Relaxed structures from a DFT study of WSi2 (I4/mmm); C11b structure, in compression along [100]

They can include metastable forms, forms that only their symmetry keeps from distorting, and reference structures, such as a clean host or a free molecule. Many lattices were held, and may come from another functional.

The crystal (WSi2), relaxed in r2SCAN with its compressive strain held at 0.8% and its other strains free:
{"group": "Immm", "cell": {"a": 3.185, "b": 3.216, "c": 7.809}, "sites": [["Si", "4i", 0, 0, 0.3348], ["W", "2a", 0, 0, 0]]}

The crystal (WSi2), relaxed in r2SCAN with its compressive strain held at 2% and its other strains free:
{"group": "Immm", "cell": {"a": 3.146, "b": 3.226, "c": 7.821}, "sites": [["Si", "4i", 0, 0, 0.3347], ["W", "2a", 0, 0, 0]]}

The crystal (WSi2), relaxed in r2SCAN with its compressive strain held at 4% and its other strains free:
{"group": "Immm", "cell": {"a": 3.082, "b": 3.244, "c": 7.844}, "sites": [["Si", "4i", 0, 0, 0.3345], ["W", "2a", 0, 0, 0]]}

The crystal (WSi2), relaxed in r2SCAN with its compressive strain held at 6% and its other strains free:
{"group": "Immm", "cell": {"a": 3.018, "b": 3.264, "c": 7.867}, "sites": [["Si", "4i", 0, 0, 0.3343], ["W", "2a", 0, 0, 0]]}

The crystal (WSi2), relaxed in r2SCAN with its compressive strain held at 8% and its other strains free:
{"group": "Immm", "cell": {"a": 2.954, "b": 3.286, "c": 7.899}, "sites": [["Si", "4i", 0, 0, 0.3341], ["W", "2a", 0, 0, 0]]}

The crystal (WSi2), relaxed in r2SCAN with its compressive strain held at 10% and its other strains free:
{"group": "Immm", "cell": {"a": 2.89, "b": 3.313, "c": 7.938}, "sites": [["Si", "4i", 0, 0, 0.3338], ["W", "2a", 0, 0, 0]]}

The crystal (WSi2), relaxed in r2SCAN with its compressive strain held at 12% and its other strains free:
{"group": "Immm", "cell": {"a": 2.825, "b": 3.344, "c": 7.996}, "sites": [["Si", "4i", 0, 0, 0.3335], ["W", "2a", 0, 0, 0]]}

The crystal (WSi2), relaxed in r2SCAN with its compressive strain held at 16% and its other strains free:
{"group": "Immm", "cell": {"a": 2.697, "b": 3.787, "c": 7.905}, "sites": [["Si", "4i", 0, 0, 0.338], ["W", "2a", 0, 0, 0]]}

The crystal (WSi2), relaxed in r2SCAN with its compressive strain held at 15% and its other strains free:
{"group": "Immm", "cell": {"a": 2.729, "b": 3.433, "c": 8.077}, "sites": [["Si", "4i", 0, 0, 0.3338], ["W", "2a", 0, 0, 0]]}

The crystal (WSi2), relaxed in r2SCAN with its compressive strain held at 14.75% and its other strains free:
{"group": "Immm", "cell": {"a": 2.737, "b": 3.41, "c": 8.076}, "sites": [["Si", "4i", 0, 0, 0.3336], ["W", "2a", 0, 0, 0]]}

The crystal (WSi2), relaxed in r2SCAN with its compressive strain held at 14.5% and its other strains free:
{"group": "Immm", "cell": {"a": 2.745, "b": 3.403, "c": 8.072}, "sites": [["Si", "4i", 0, 0, 0.3336], ["W", "2a", 0, 0, 0]]}

The crystal (WSi2), relaxed in r2SCAN with its compressive strain held at 14% and its other strains free:
{"group": "Immm", "cell": {"a": 2.761, "b": 3.386, "c": 8.057}, "sites": [["Si", "4i", 0, 0, 0.3336], ["W", "2a", 0, 0, 0]]}

The crystal (WSi2), relaxed in PBEsol with its compressive strain held at 0.8% and its other strains free:
{"group": "Immm", "cell": {"a": 3.178, "b": 3.21, "c": 7.825}, "sites": [["Si", "4i", 0, 0, 0.3345], ["W", "2a", 0, 0, 0]]}

The crystal (WSi2), relaxed in PBEsol with its compressive strain held at 2% and its other strains free:
{"group": "Immm", "cell": {"a": 3.139, "b": 3.22, "c": 7.838}, "sites": [["Si", "4i", 0, 0, 0.3344], ["W", "2a", 0, 0, 0]]}

The crystal (WSi2), relaxed in PBEsol with its compressive strain held at 4% and its other strains free:
{"group": "Immm", "cell": {"a": 3.075, "b": 3.24, "c": 7.861}, "sites": [["Si", "4i", 0, 0, 0.3342], ["W", "2a", 0, 0, 0]]}

The crystal (WSi2), relaxed in PBEsol with its compressive strain held at 6% and its other strains free:
{"group": "Immm", "cell": {"a": 3.011, "b": 3.262, "c": 7.89}, "sites": [["Si", "4i", 0, 0, 0.3341], ["W", "2a", 0, 0, 0]]}

The crystal (WSi2), relaxed in PBEsol with its compressive strain held at 8% and its other strains free:
{"group": "Immm", "cell": {"a": 2.947, "b": 3.288, "c": 7.923}, "sites": [["Si", "4i", 0, 0, 0.3339], ["W", "2a", 0, 0, 0]]}

The crystal (WSi2), relaxed in PBEsol with its compressive strain held at 10% and its other strains free:
{"group": "Immm", "cell": {"a": 2.883, "b": 3.313, "c": 7.975}, "sites": [["Si", "4i", 0, 0, 0.3335], ["W", "2a", 0, 0, 0]]}

The crystal (WSi2), relaxed in PBEsol with its compressive strain held at 12% and its other strains free:
{"group": "Immm", "cell": {"a": 2.819, "b": 3.348, "c": 8.026}, "sites": [["Si", "4i", 0, 0, 0.3334], ["W", "2a", 0, 0, 0]]}

The crystal (WSi2), relaxed in PBEsol with its compressive strain held at 16% and its other strains free:
{"group": "Immm", "cell": {"a": 2.691, "b": 3.806, "c": 7.906}, "sites": [["Si", "4i", 0, 0, 0.3381], ["W", "2a", 0, 0, 0]]}

The crystal (WSi2), relaxed in PBEsol with its compressive strain held at 15% and its other strains free:
{"group": "Immm", "cell": {"a": 2.723, "b": 3.696, "c": 7.929}, "sites": [["Si", "4i", 0, 0, 0.3378], ["W", "2a", 0, 0, 0]]}

The crystal (WSi2), relaxed in PBEsol with its compressive strain held at 14.5% and its other strains free:
{"group": "Immm", "cell": {"a": 2.739, "b": 3.425, "c": 8.096}, "sites": [["Si", "4i", 0, 0, 0.3338], ["W", "2a", 0, 0, 0]]}

The crystal (WSi2), relaxed in PBEsol with its compressive strain held at 14.25% and its other strains free:
{"group": "Immm", "cell": {"a": 2.747, "b": 3.407, "c": 8.093}, "sites": [["Si", "4i", 0, 0, 0.3337], ["W", "2a", 0, 0, 0]]}

The crystal (WSi2), relaxed in PBEsol with its compressive strain held at 13.55% and its other strains free:
{"group": "Immm", "cell": {"a": 2.769, "b": 3.383, "c": 8.073}, "sites": [["Si", "4i", 0, 0, 0.3336], ["W", "2a", 0, 0, 0]]}

The crystal (WSi2), relaxed in PBEsol with its compressive strain held at 14% and its other strains free:
{"group": "Immm", "cell": {"a": 2.755, "b": 3.4, "c": 8.086}, "sites": [["Si", "4i", 0, 0, 0.3337], ["W", "2a", 0, 0, 0]]}

The crystal (WSi2), relaxed in RPBE with its compressive strain held at 0.8% and its other strains free:
{"group": "Immm", "cell": {"a": 3.215, "b": 3.247, "c": 7.899}, "sites": [["Si", "4i", 0, 0, 0.3345], ["W", "2a", 0, 0, 0]]}

The crystal (WSi2), relaxed in RPBE with its compressive strain held at 2% and its other strains free:
{"group": "Immm", "cell": {"a": 3.176, "b": 3.257, "c": 7.912}, "sites": [["Si", "4i", 0, 0, 0.3343], ["W", "2a", 0, 0, 0]]}

The crystal (WSi2), relaxed in RPBE with its compressive strain held at 4% and its other strains free:
{"group": "Immm", "cell": {"a": 3.111, "b": 3.276, "c": 7.934}, "sites": [["Si", "4i", 0, 0, 0.3342], ["W", "2a", 0, 0, 0]]}

The crystal (WSi2), relaxed in RPBE with its compressive strain held at 6% and its other strains free:
{"group": "Immm", "cell": {"a": 3.046, "b": 3.298, "c": 7.964}, "sites": [["Si", "4i", 0, 0, 0.334], ["W", "2a", 0, 0, 0]]}

The crystal (WSi2), relaxed in RPBE with its compressive strain held at 8% and its other strains free:
{"group": "Immm", "cell": {"a": 2.982, "b": 3.323, "c": 7.999}, "sites": [["Si", "4i", 0, 0, 0.3338], ["W", "2a", 0, 0, 0]]}

The crystal (WSi2), relaxed in RPBE with its compressive strain held at 10% and its other strains free:
{"group": "Immm", "cell": {"a": 2.917, "b": 3.349, "c": 8.051}, "sites": [["Si", "4i", 0, 0, 0.3334], ["W", "2a", 0, 0, 0]]}

The crystal (WSi2), relaxed in RPBE with its compressive strain held at 12% and its other strains free:
{"group": "Immm", "cell": {"a": 2.852, "b": 3.382, "c": 8.106}, "sites": [["Si", "4i", 0, 0, 0.3333], ["W", "2a", 0, 0, 0]]}

The crystal (WSi2), relaxed in RPBE with its compressive strain held at 16% and its other strains free:
{"group": "Immm", "cell": {"a": 2.722, "b": 3.857, "c": 7.987}, "sites": [["Si", "4i", 0, 0, 0.3381], ["W", "2a", 0, 0, 0]]}

The crystal (WSi2), relaxed in RPBE with its compressive strain held at 15% and its other strains free:
{"group": "Immm", "cell": {"a": 2.755, "b": 3.761, "c": 7.994}, "sites": [["Si", "4i", 0, 0, 0.3378], ["W", "2a", 0, 0, 0]]}

The crystal (WSi2), relaxed in RPBE with its compressive strain held at 14.5% and its other strains free:
{"group": "Immm", "cell": {"a": 2.771, "b": 3.459, "c": 8.177}, "sites": [["Si", "4i", 0, 0, 0.3338], ["W", "2a", 0, 0, 0]]}

The crystal (WSi2), relaxed in RPBE with its compressive strain held at 14% and its other strains free:
{"group": "Immm", "cell": {"a": 2.787, "b": 3.433, "c": 8.164}, "sites": [["Si", "4i", 0, 0, 0.3336], ["W", "2a", 0, 0, 0]]}

The crystal (WSi2), relaxed in RPBE with its compressive strain held at 13.42% and its other strains free:
{"group": "Immm", "cell": {"a": 2.806, "b": 3.413, "c": 8.151}, "sites": [["Si", "4i", 0, 0, 0.3336], ["W", "2a", 0, 0, 0]]}

The crystal (WSi2), relaxed in RPBE with its compressive strain held at 13.73% and its other strains free:
{"group": "Immm", "cell": {"a": 2.796, "b": 3.422, "c": 8.16}, "sites": [["Si", "4i", 0, 0, 0.3336], ["W", "2a", 0, 0, 0]]}
